Relaxed structures from a DFT study of SiH4 adsorbed on fluorinated rutile TiO2(110), with 5.2 terminal F and 5.2 bridging F per nm²

They can include metastable forms and reference structures, such as a clean host or a free molecule. Learned potentials proposed many of the starting structures, and made any amorphous part.

A slab (F12H16O72SiTi36), relaxed in r2SCAN+rVV10 with the first 54 atoms held:
137
Lattice="10.9719 0 0 3.3121 10.4601 0 0 0 28" pbc="T T F"
H 0.694 0.504 5
H 3.074 2.247 5
H 5.455 3.991 5
H 7.835 5.734 5
H 10.216 7.477 5
H 12.597 9.221 5
H 6.2 1.511 5.433
O 2.484 1.582 5.391
O 4.865 3.325 5.391
H 8.581 3.255 5.433
H 10.962 4.998 5.433
O 7.245 5.068 5.391
H 2.371 6.741 5.433
O 9.626 6.812 5.391
H 4.751 8.485 5.433
O 12.007 8.555 5.391
H 7.132 10.228 5.433
O 3.415 10.299 5.391
O 6.676 0.872 6.001
O 9.057 2.615 6.001
O 11.438 4.358 6.001
O 2.846 6.102 6.001
O 5.227 7.845 6.001
O 7.608 9.588 6.001
Ti 0 0 7.27
Ti 5.486 0 7.27
O 9.032 0.152 7.27
O 4.321 1.591 7.27
Ti 2.381 1.743 7.27
Ti 7.867 1.743 7.27
O 11.413 1.895 7.27
O 6.701 3.335 7.27
Ti 4.761 3.487 7.27
Ti 10.247 3.487 7.27
O 2.821 3.639 7.27
O 9.082 5.078 7.27
Ti 1.656 5.23 7.27
Ti 7.142 5.23 7.27
O 5.202 5.382 7.27
O 11.463 6.821 7.27
Ti 4.037 6.973 7.27
Ti 9.523 6.973 7.27
O 7.583 7.125 7.27
O 2.871 8.565 7.27
Ti 6.417 8.717 7.27
Ti 11.903 8.717 7.27
O 9.963 8.869 7.27
O 5.252 10.308 7.27
O 6.676 0.872 8.538
O 9.057 2.615 8.538
O 11.438 4.358 8.538
O 2.846 6.102 8.538
O 5.227 7.845 8.538
O 7.608 9.588 8.538
O 2.405 1.736 9.279
O 4.784 3.479 9.28
O 7.166 5.222 9.28
O 9.546 6.965 9.28
O 11.927 8.709 9.28
O 3.336 10.453 9.28
O 8.618 0.724 10.532
Ti 6.678 0.853 10.499
O 4.76 0.999 10.542
O 10.999 2.467 10.532
Ti 9.058 2.597 10.499
O 7.14 2.742 10.542
O 2.408 4.211 10.532
Ti 11.44 4.339 10.498
O 9.521 4.486 10.542
O 4.788 5.954 10.532
Ti 2.848 6.084 10.499
O 11.902 6.229 10.542
O 7.169 7.697 10.532
Ti 5.229 7.826 10.499
O 3.311 7.973 10.542
O 9.55 9.441 10.532
Ti 7.609 9.571 10.499
O 5.691 9.716 10.542
Ti 1.157 0.826 10.573
Ti 3.54 2.571 10.569
Ti 5.919 4.313 10.576
Ti 8.3 6.057 10.571
Ti 10.681 7.8 10.573
Ti 13.061 9.543 10.574
O 2.394 1.739 11.821
O 4.776 3.48 11.821
O 7.155 5.224 11.821
O 9.536 6.968 11.82
O 11.917 8.711 11.821
O 3.326 10.454 11.821
O 6.689 0.862 12.522
O 9.069 2.606 12.521
O 11.451 4.349 12.521
O 2.86 6.094 12.521
O 5.24 7.836 12.522
O 7.621 9.581 12.521
Ti 5.45 0.057 13.715
Ti 7.831 1.8 13.713
Ti 10.211 3.544 13.712
Ti 12.592 5.287 13.712
Ti 4.001 7.03 13.714
Ti 6.381 8.774 13.713
O 9.027 0.171 13.803
O 4.352 1.555 13.782
O 11.404 1.914 13.796
O 6.734 3.299 13.777
O 2.817 3.66 13.796
O 9.116 5.043 13.774
O 5.196 5.401 13.804
O 11.496 6.787 13.774
O 7.576 7.143 13.8
O 2.906 8.531 13.777
O 9.959 8.888 13.801
O 5.288 10.276 13.78
Ti 10.944 0.045 13.906
Ti 2.351 1.793 13.892
Ti 4.734 3.532 13.906
Ti 7.115 5.276 13.904
Ti 9.495 7.02 13.901
Ti 11.876 8.762 13.904
F 6.689 0.866 15.02
F 9.068 2.611 15.02
F 11.449 4.352 15.019
F 2.856 6.097 15.02
F 5.238 7.84 15.02
F 7.628 9.569 15.014
F 2.401 1.727 15.65
F 4.797 3.447 15.658
F 7.185 5.186 15.655
F 9.562 6.932 15.653
F 11.945 8.672 15.655
F 3.353 10.422 15.657
H 4.637 0.796 17.296
H 5.993 9.828 17.356
Si 3.528 0.295 18.144
H 2.714 1.433 18.624
H 7.41 10.025 19.301

A slab (F12H16O72SiTi36), relaxed in r2SCAN+rVV10 with the first 54 atoms held:
137
Lattice="10.9719 0 0 3.3121 10.4601 0 0 0 28" pbc="T T F"
H 0.694 0.504 5
H 3.074 2.247 5
H 5.455 3.991 5
H 7.835 5.734 5
H 10.216 7.477 5
H 12.597 9.221 5
H 6.2 1.511 5.433
O 2.484 1.582 5.391
O 4.865 3.325 5.391
H 8.581 3.255 5.433
H 10.962 4.998 5.433
O 7.245 5.068 5.391
H 2.371 6.741 5.433
O 9.626 6.812 5.391
H 4.751 8.485 5.433
O 12.007 8.555 5.391
H 7.132 10.228 5.433
O 3.415 10.299 5.391
O 6.676 0.872 6.001
O 9.057 2.615 6.001
O 11.438 4.358 6.001
O 2.846 6.102 6.001
O 5.227 7.845 6.001
O 7.608 9.588 6.001
Ti 0 0 7.27
Ti 5.486 0 7.27
O 9.032 0.152 7.27
O 4.321 1.591 7.27
Ti 2.381 1.743 7.27
Ti 7.867 1.743 7.27
O 11.413 1.895 7.27
O 6.701 3.335 7.27
Ti 4.761 3.487 7.27
Ti 10.247 3.487 7.27
O 2.821 3.639 7.27
O 9.082 5.078 7.27
Ti 1.656 5.23 7.27
Ti 7.142 5.23 7.27
O 5.202 5.382 7.27
O 11.463 6.821 7.27
Ti 4.037 6.973 7.27
Ti 9.523 6.973 7.27
O 7.583 7.125 7.27
O 2.871 8.565 7.27
Ti 6.417 8.717 7.27
Ti 11.903 8.717 7.27
O 9.963 8.869 7.27
O 5.252 10.308 7.27
O 6.676 0.872 8.538
O 9.057 2.615 8.538
O 11.438 4.358 8.538
O 2.846 6.102 8.538
O 5.227 7.845 8.538
O 7.608 9.588 8.538
O 2.405 1.733 9.28
O 4.786 3.478 9.28
O 7.167 5.22 9.28
O 9.548 6.964 9.28
O 11.929 8.707 9.28
O 3.337 10.451 9.28
O 8.619 0.723 10.529
Ti 6.678 0.854 10.498
O 4.76 0.998 10.545
O 11 2.466 10.529
Ti 9.061 2.593 10.5
O 7.141 2.741 10.545
O 2.408 4.209 10.528
Ti 11.44 4.339 10.499
O 9.522 4.485 10.545
O 4.789 5.953 10.529
Ti 2.849 6.081 10.499
O 11.902 6.228 10.545
O 7.17 7.696 10.529
Ti 5.23 7.825 10.499
O 3.311 7.971 10.545
O 9.551 9.44 10.528
Ti 7.612 9.567 10.499
O 5.692 9.715 10.544
Ti 1.161 0.826 10.569
Ti 3.538 2.57 10.577
Ti 5.919 4.311 10.571
Ti 8.301 6.054 10.572
Ti 10.68 7.799 10.575
Ti 13.06 9.54 10.572
O 2.392 1.741 11.821
O 4.773 3.482 11.821
O 7.155 5.225 11.82
O 9.535 6.97 11.821
O 11.915 8.714 11.821
O 3.326 10.455 11.822
O 6.695 0.855 12.521
O 9.076 2.598 12.521
O 11.457 4.342 12.521
O 2.865 6.082 12.52
O 5.246 7.829 12.52
O 7.629 9.571 12.52
Ti 5.452 0.054 13.712
Ti 7.83 1.8 13.713
Ti 10.212 3.544 13.713
Ti 12.594 5.284 13.713
Ti 4.001 7.029 13.711
Ti 6.382 8.773 13.711
O 9.032 0.169 13.815
O 4.356 1.553 13.77
O 11.407 1.908 13.815
O 6.735 3.296 13.766
O 2.818 3.652 13.811
O 9.12 5.042 13.766
O 5.199 5.397 13.807
O 11.499 6.784 13.77
O 7.58 7.14 13.808
O 2.904 8.522 13.759
O 9.962 8.884 13.81
O 5.294 10.272 13.76
Ti 10.946 0.045 13.888
Ti 2.356 1.785 13.907
Ti 4.735 3.53 13.904
Ti 7.115 5.275 13.9
Ti 9.497 7.017 13.904
Ti 11.879 8.759 13.907
F 6.686 0.867 15.019
F 9.057 2.624 15.014
F 11.448 4.354 15.019
F 2.858 6.097 15.019
F 5.236 7.842 15.017
F 7.619 9.582 15.019
F 3.391 10.364 15.641
F 2.432 1.681 15.657
F 4.812 3.431 15.654
F 7.196 5.168 15.65
F 9.572 6.916 15.654
F 11.959 8.657 15.657
H 8.821 0.867 17.243
H 10.78 2.29 17.277
Si 9.919 1.396 18.089
H 10.723 0.275 18.623
H 9.335 2.172 19.208

A slab (F12H16O72SiTi36), relaxed in r2SCAN+rVV10 with the first 54 atoms held:
137
Lattice="10.9719 0 0 3.3121 10.4601 0 0 0 28" pbc="T T F"
H 0.694 0.504 5
H 3.074 2.247 5
H 5.455 3.991 5
H 7.835 5.734 5
H 10.216 7.477 5
H 12.597 9.221 5
H 6.2 1.511 5.433
O 2.484 1.582 5.391
O 4.865 3.325 5.391
H 8.581 3.255 5.433
H 10.962 4.998 5.433
O 7.245 5.068 5.391
H 2.371 6.741 5.433
O 9.626 6.812 5.391
H 4.751 8.485 5.433
O 12.007 8.555 5.391
H 7.132 10.228 5.433
O 3.415 10.299 5.391
O 6.676 0.872 6.001
O 9.057 2.615 6.001
O 11.438 4.358 6.001
O 2.846 6.102 6.001
O 5.227 7.845 6.001
O 7.608 9.588 6.001
Ti 0 0 7.27
Ti 5.486 0 7.27
O 9.032 0.152 7.27
O 4.321 1.591 7.27
Ti 2.381 1.743 7.27
Ti 7.867 1.743 7.27
O 11.413 1.895 7.27
O 6.701 3.335 7.27
Ti 4.761 3.487 7.27
Ti 10.247 3.487 7.27
O 2.821 3.639 7.27
O 9.082 5.078 7.27
Ti 1.656 5.23 7.27
Ti 7.142 5.23 7.27
O 5.202 5.382 7.27
O 11.463 6.821 7.27
Ti 4.037 6.973 7.27
Ti 9.523 6.973 7.27
O 7.583 7.125 7.27
O 2.871 8.565 7.27
Ti 6.417 8.717 7.27
Ti 11.903 8.717 7.27
O 9.963 8.869 7.27
O 5.252 10.308 7.27
O 6.676 0.872 8.538
O 9.057 2.615 8.538
O 11.438 4.358 8.538
O 2.846 6.102 8.538
O 5.227 7.845 8.538
O 7.608 9.588 8.538
O 2.405 1.735 9.279
O 4.786 3.478 9.279
O 7.165 5.222 9.28
O 9.547 6.965 9.28
O 11.927 8.709 9.279
O 3.336 10.452 9.28
O 8.619 0.724 10.531
Ti 6.68 0.85 10.499
O 4.76 0.999 10.542
O 10.999 2.467 10.531
Ti 9.057 2.597 10.499
O 7.141 2.742 10.542
O 2.408 4.21 10.531
Ti 11.436 4.342 10.499
O 9.521 4.485 10.542
O 4.789 5.954 10.531
Ti 2.85 6.078 10.498
O 11.902 6.229 10.542
O 7.169 7.697 10.531
Ti 5.227 7.828 10.499
O 3.311 7.972 10.543
O 9.55 9.44 10.532
Ti 7.607 9.572 10.498
O 5.691 9.716 10.542
Ti 1.153 0.829 10.575
Ti 3.536 2.567 10.572
Ti 5.92 4.311 10.57
Ti 8.295 6.058 10.576
Ti 10.678 7.798 10.572
Ti 13.061 9.54 10.572
O 2.396 1.735 11.821
O 4.775 3.481 11.821
O 7.156 5.222 11.822
O 9.536 6.966 11.821
O 11.916 8.711 11.82
O 3.326 10.454 11.821
O 6.688 0.863 12.521
O 9.07 2.605 12.522
O 11.45 4.348 12.521
O 2.861 6.09 12.521
O 5.242 7.835 12.521
O 7.621 9.579 12.522
Ti 5.451 0.053 13.714
Ti 7.832 1.798 13.714
Ti 10.213 3.541 13.714
Ti 12.592 5.286 13.712
Ti 4.001 7.029 13.712
Ti 6.383 8.771 13.714
O 9.028 0.17 13.801
O 4.359 1.56 13.786
O 11.408 1.911 13.803
O 6.732 3.297 13.785
O 2.812 3.655 13.795
O 9.116 5.041 13.778
O 5.2 5.403 13.796
O 11.498 6.786 13.774
O 7.579 7.142 13.804
O 2.906 8.528 13.773
O 9.957 8.885 13.799
O 5.288 10.272 13.777
Ti 10.946 0.043 13.904
Ti 2.355 1.787 13.905
Ti 4.73 3.534 13.894
Ti 7.114 5.272 13.909
Ti 9.495 7.015 13.903
Ti 11.875 8.762 13.901
F 6.698 0.851 15.014
F 9.069 2.608 15.02
F 11.45 4.352 15.02
F 2.859 6.093 15.018
F 5.237 7.839 15.02
F 7.618 9.581 15.02
F 2.42 1.701 15.657
F 4.773 3.484 15.652
F 7.179 5.188 15.66
F 9.567 6.928 15.655
F 11.943 8.674 15.653
F 3.355 10.414 15.655
H 4.971 1.085 17.289
H 6.944 2.488 17.319
Si 5.814 1.97 18.129
H 5.003 3.098 18.636
H 6.352 1.19 19.268

A slab (F12H16O72SiTi36), relaxed in r2SCAN+rVV10 with the first 54 atoms held:
137
Lattice="10.9719 0 0 3.3121 10.4601 0 0 0 28" pbc="T T F"
H 0.694 0.504 5
H 3.074 2.247 5
H 5.455 3.991 5
H 7.835 5.734 5
H 10.216 7.477 5
H 12.597 9.221 5
H 6.2 1.511 5.433
O 2.484 1.582 5.391
O 4.865 3.325 5.391
H 8.581 3.255 5.433
H 10.962 4.998 5.433
O 7.245 5.068 5.391
H 2.371 6.741 5.433
O 9.626 6.812 5.391
H 4.751 8.485 5.433
O 12.007 8.555 5.391
H 7.132 10.228 5.433
O 3.415 10.299 5.391
O 6.676 0.872 6.001
O 9.057 2.615 6.001
O 11.438 4.358 6.001
O 2.846 6.102 6.001
O 5.227 7.845 6.001
O 7.608 9.588 6.001
Ti 0 0 7.27
Ti 5.486 0 7.27
O 9.032 0.152 7.27
O 4.321 1.591 7.27
Ti 2.381 1.743 7.27
Ti 7.867 1.743 7.27
O 11.413 1.895 7.27
O 6.701 3.335 7.27
Ti 4.761 3.487 7.27
Ti 10.247 3.487 7.27
O 2.821 3.639 7.27
O 9.082 5.078 7.27
Ti 1.656 5.23 7.27
Ti 7.142 5.23 7.27
O 5.202 5.382 7.27
O 11.463 6.821 7.27
Ti 4.037 6.973 7.27
Ti 9.523 6.973 7.27
O 7.583 7.125 7.27
O 2.871 8.565 7.27
Ti 6.417 8.717 7.27
Ti 11.903 8.717 7.27
O 9.963 8.869 7.27
O 5.252 10.308 7.27
O 6.676 0.872 8.538
O 9.057 2.615 8.538
O 11.438 4.358 8.538
O 2.846 6.102 8.538
O 5.227 7.845 8.538
O 7.608 9.588 8.538
O 2.405 1.735 9.28
O 4.786 3.478 9.28
O 7.166 5.221 9.28
O 9.548 6.965 9.28
O 11.928 8.708 9.28
O 3.337 10.451 9.28
O 8.619 0.723 10.53
Ti 6.678 0.852 10.498
O 4.76 0.998 10.544
O 10.999 2.466 10.53
Ti 9.059 2.595 10.498
O 7.141 2.741 10.544
O 2.408 4.21 10.53
Ti 11.439 4.338 10.498
O 9.521 4.485 10.543
O 4.789 5.953 10.53
Ti 2.848 6.082 10.497
O 11.902 6.228 10.544
O 7.169 7.696 10.53
Ti 5.229 7.826 10.499
O 3.311 7.972 10.543
O 9.55 9.44 10.53
Ti 7.609 9.569 10.498
O 5.692 9.715 10.544
Ti 1.157 0.825 10.573
Ti 3.537 2.568 10.574
Ti 5.918 4.312 10.572
Ti 8.299 6.055 10.575
Ti 10.679 7.798 10.572
Ti 13.06 9.542 10.573
O 2.393 1.738 11.822
O 4.774 3.482 11.821
O 7.155 5.225 11.822
O 9.535 6.968 11.821
O 11.916 8.712 11.821
O 3.325 10.456 11.822
O 6.691 0.857 12.52
O 9.074 2.603 12.521
O 11.452 4.343 12.52
O 2.865 6.09 12.52
O 5.244 7.832 12.522
O 7.624 9.575 12.522
Ti 5.45 0.056 13.713
Ti 7.83 1.799 13.71
Ti 10.211 3.541 13.714
Ti 12.594 5.287 13.706
Ti 4.002 7.03 13.715
Ti 6.382 8.773 13.712
O 9.028 0.168 13.805
O 4.356 1.554 13.771
O 11.408 1.912 13.811
O 6.736 3.298 13.77
O 2.817 3.655 13.804
O 9.118 5.041 13.776
O 5.198 5.399 13.807
O 11.498 6.785 13.769
O 7.579 7.141 13.807
O 2.907 8.528 13.772
O 9.959 8.885 13.806
O 5.287 10.272 13.772
Ti 10.945 0.044 13.905
Ti 2.354 1.788 13.904
Ti 4.734 3.532 13.902
Ti 7.116 5.274 13.905
Ti 9.497 7.017 13.905
Ti 11.876 8.761 13.902
F 6.687 0.867 15.019
F 9.062 2.607 15.017
F 11.453 4.357 15.015
F 2.856 6.096 15.018
F 5.238 7.84 15.021
F 7.619 9.583 15.02
F 2.434 1.692 15.655
F 4.807 3.435 15.653
F 7.186 5.178 15.656
F 9.572 6.926 15.656
F 11.95 8.664 15.653
F 3.359 10.403 15.655
H 11.029 2.432 17.235
H 9.671 4.426 17.364
Si 10.793 3.685 17.991
H 12.017 4.519 17.952
H 10.451 3.361 19.395

A slab (F12H16O72SiTi36), relaxed in r2SCAN+rVV10 with the first 54 atoms held:
137
Lattice="10.9719 0 0 3.3121 10.4601 0 0 0 28" pbc="T T F"
H 0.694 0.504 5
H 3.074 2.247 5
H 5.455 3.991 5
H 7.835 5.734 5
H 10.216 7.477 5
H 12.597 9.221 5
H 6.2 1.511 5.433
O 2.484 1.582 5.391
O 4.865 3.325 5.391
H 8.581 3.255 5.433
H 10.962 4.998 5.433
O 7.245 5.068 5.391
H 2.371 6.741 5.433
O 9.626 6.812 5.391
H 4.751 8.485 5.433
O 12.007 8.555 5.391
H 7.132 10.228 5.433
O 3.415 10.299 5.391
O 6.676 0.872 6.001
O 9.057 2.615 6.001
O 11.438 4.358 6.001
O 2.846 6.102 6.001
O 5.227 7.845 6.001
O 7.608 9.588 6.001
Ti 0 0 7.27
Ti 5.486 0 7.27
O 9.032 0.152 7.27
O 4.321 1.591 7.27
Ti 2.381 1.743 7.27
Ti 7.867 1.743 7.27
O 11.413 1.895 7.27
O 6.701 3.335 7.27
Ti 4.761 3.487 7.27
Ti 10.247 3.487 7.27
O 2.821 3.639 7.27
O 9.082 5.078 7.27
Ti 1.656 5.23 7.27
Ti 7.142 5.23 7.27
O 5.202 5.382 7.27
O 11.463 6.821 7.27
Ti 4.037 6.973 7.27
Ti 9.523 6.973 7.27
O 7.583 7.125 7.27
O 2.871 8.565 7.27
Ti 6.417 8.717 7.27
Ti 11.903 8.717 7.27
O 9.963 8.869 7.27
O 5.252 10.308 7.27
O 6.676 0.872 8.538
O 9.057 2.615 8.538
O 11.438 4.358 8.538
O 2.846 6.102 8.538
O 5.227 7.845 8.538
O 7.608 9.588 8.538
O 2.393 1.729 9.295
O 4.787 3.482 9.295
O 7.172 5.229 9.308
O 9.54 6.964 9.324
O 11.923 8.71 9.324
O 3.321 10.444 9.308
Ti 3.589 2.608 10.4
Ti 1.112 0.793 10.528
Ti 6.688 0.868 10.479
O 4.75 1.016 10.543
O 11.008 2.461 10.54
Ti 9.071 2.606 10.481
O 7.135 2.754 10.548
O 2.42 4.198 10.536
Ti 11.451 4.347 10.481
Ti 6.066 4.422 10.528
O 4.795 5.946 10.539
Ti 2.861 6.092 10.481
Ti 5.24 7.835 10.481
Ti 10.73 7.838 10.531
Ti 7.617 9.582 10.48
O 5.686 9.727 10.549
O 8.62 0.722 10.555
O 9.521 4.493 10.564
O 11.902 6.232 10.559
O 7.174 7.697 10.555
O 3.308 7.978 10.564
O 9.551 9.443 10.55
Ti 8.396 6.127 10.671
Ti 13.065 9.547 10.671
O 2.409 1.743 11.832
O 4.767 3.47 11.833
O 0.025 0.003 11.855
O 7.145 5.217 11.855
O 9.54 6.972 11.865
O 11.914 8.709 11.864
O 6.68 0.877 12.534
O 9.073 2.607 12.538
O 11.459 4.339 12.534
O 2.87 6.084 12.534
O 5.242 7.835 12.538
O 7.613 9.595 12.534
Ti 2.389 1.734 13.613
Ti 4.78 3.485 13.613
Ti 7.899 1.716 13.729
Ti 10.248 3.501 13.732
Ti 1.666 5.228 13.725
Ti 4.035 6.985 13.732
Ti 6.445 8.686 13.731
Ti 8.824 10.436 13.718
O 9.038 0.178 13.838
O 9.105 5.038 13.84
O 11.497 6.787 13.832
O 7.568 7.136 13.839
O 2.915 8.54 13.84
O 9.957 8.891 13.83
O 4.339 1.579 13.899
O 11.447 1.92 13.873
O 6.698 3.296 13.873
O 2.83 3.64 13.86
O 5.18 5.365 13.877
O 5.302 10.308 13.872
Ti 0.035 0.009 13.994
Ti 7.135 5.208 14
Ti 9.539 6.964 13.96
Ti 11.92 8.707 13.96
F 6.688 0.861 15.06
F 9.07 2.607 15.056
F 11.458 4.354 15.058
F 2.855 6.091 15.059
F 5.241 7.839 15.057
F 7.628 9.582 15.06
F 9.532 6.971 15.72
F 11.917 8.716 15.72
F 0.029 0.003 15.759
F 7.145 5.212 15.761
F 2.544 1.849 15.961
F 4.616 3.356 15.986
Si 3.841 2.229 16.839
H 4.707 1.06 16.969
H 5.286 9.968 17.393
H 5.927 9.729 17.686
H 3.36 2.865 18.067

A slab (F12H16O72SiTi36, net moment 2 μB), relaxed in r2SCAN+rVV10 with the first 54 atoms held:
137
Lattice="10.9719 0 0 3.3121 10.4601 0 0 0 28" pbc="T T F"
H 0.694 0.504 5
H 3.074 2.247 5
H 5.455 3.991 5
H 7.835 5.734 5
H 10.216 7.477 5
H 12.597 9.221 5
H 6.2 1.511 5.433
O 2.484 1.582 5.391
O 4.865 3.325 5.391
H 8.581 3.255 5.433
H 10.962 4.998 5.433
O 7.245 5.068 5.391
H 2.371 6.741 5.433
O 9.626 6.812 5.391
H 4.751 8.485 5.433
O 12.007 8.555 5.391
H 7.132 10.228 5.433
O 3.415 10.299 5.391
O 6.676 0.872 6.001
O 9.057 2.615 6.001
O 11.438 4.358 6.001
O 2.846 6.102 6.001
O 5.227 7.845 6.001
O 7.608 9.588 6.001
Ti 0 0 7.27
Ti 5.486 0 7.27
O 9.032 0.152 7.27
O 4.321 1.591 7.27
Ti 2.381 1.743 7.27
Ti 7.867 1.743 7.27
O 11.413 1.895 7.27
O 6.701 3.335 7.27
Ti 4.761 3.487 7.27
Ti 10.247 3.487 7.27
O 2.821 3.639 7.27
O 9.082 5.078 7.27
Ti 1.656 5.23 7.27
Ti 7.142 5.23 7.27
O 5.202 5.382 7.27
O 11.463 6.821 7.27
Ti 4.037 6.973 7.27
Ti 9.523 6.973 7.27
O 7.583 7.125 7.27
O 2.871 8.565 7.27
Ti 6.417 8.717 7.27
Ti 11.903 8.717 7.27
O 9.963 8.869 7.27
O 5.252 10.308 7.27
O 6.676 0.872 8.538
O 9.057 2.615 8.538
O 11.438 4.358 8.538
O 2.846 6.102 8.538
O 5.227 7.845 8.538
O 7.608 9.588 8.538
O 2.393 1.73 9.295
O 4.786 3.483 9.295
O 7.171 5.229 9.308
O 9.54 6.965 9.324
O 11.922 8.71 9.324
O 3.321 10.444 9.308
Ti 3.589 2.608 10.401
Ti 1.112 0.793 10.529
Ti 6.687 0.868 10.47
O 4.75 1.016 10.544
O 11.008 2.461 10.54
Ti 9.071 2.605 10.471
O 7.135 2.754 10.549
O 2.42 4.199 10.537
Ti 11.451 4.348 10.472
Ti 6.066 4.422 10.529
O 4.795 5.946 10.54
Ti 2.861 6.092 10.472
Ti 5.24 7.835 10.472
Ti 10.729 7.838 10.533
Ti 7.617 9.582 10.47
O 5.685 9.727 10.549
O 8.62 0.722 10.556
O 9.521 4.493 10.565
O 11.902 6.232 10.56
O 7.174 7.698 10.556
O 3.308 7.978 10.565
O 9.551 9.443 10.552
Ti 8.396 6.127 10.671
Ti 13.065 9.547 10.671
O 2.409 1.744 11.833
O 4.767 3.47 11.834
O 0.025 0.003 11.856
O 7.145 5.217 11.856
O 9.54 6.972 11.865
O 11.914 8.71 11.865
O 6.68 0.878 12.534
O 9.073 2.607 12.538
O 11.459 4.339 12.534
O 2.87 6.084 12.534
O 5.242 7.835 12.538
O 7.612 9.595 12.534
Ti 2.388 1.735 13.614
Ti 4.779 3.485 13.614
Ti 7.898 1.717 13.727
Ti 10.247 3.501 13.729
Ti 1.665 5.23 13.721
Ti 4.035 6.986 13.729
Ti 6.445 8.687 13.729
Ti 8.824 10.436 13.714
O 9.038 0.179 13.838
O 9.105 5.038 13.84
O 11.497 6.787 13.832
O 7.568 7.137 13.839
O 2.915 8.54 13.839
O 9.957 8.891 13.83
O 4.339 1.579 13.898
O 11.447 1.92 13.874
O 6.697 3.296 13.874
O 2.831 3.64 13.86
O 5.18 5.365 13.877
O 5.302 10.309 13.873
Ti 0.035 0.008 13.995
Ti 7.136 5.208 14.001
Ti 9.538 6.964 13.96
Ti 11.92 8.707 13.96
F 6.687 0.861 15.058
F 9.07 2.608 15.056
F 11.458 4.354 15.057
F 2.855 6.09 15.057
F 5.241 7.838 15.056
F 7.628 9.583 15.059
F 9.533 6.971 15.719
F 11.917 8.715 15.72
F 0.029 0.002 15.76
F 7.145 5.212 15.762
F 2.546 1.849 15.963
F 4.617 3.357 15.985
Si 3.844 2.23 16.839
H 4.71 1.061 16.97
H 5.307 9.923 17.359
H 5.953 9.679 17.639
H 3.362 2.867 18.067
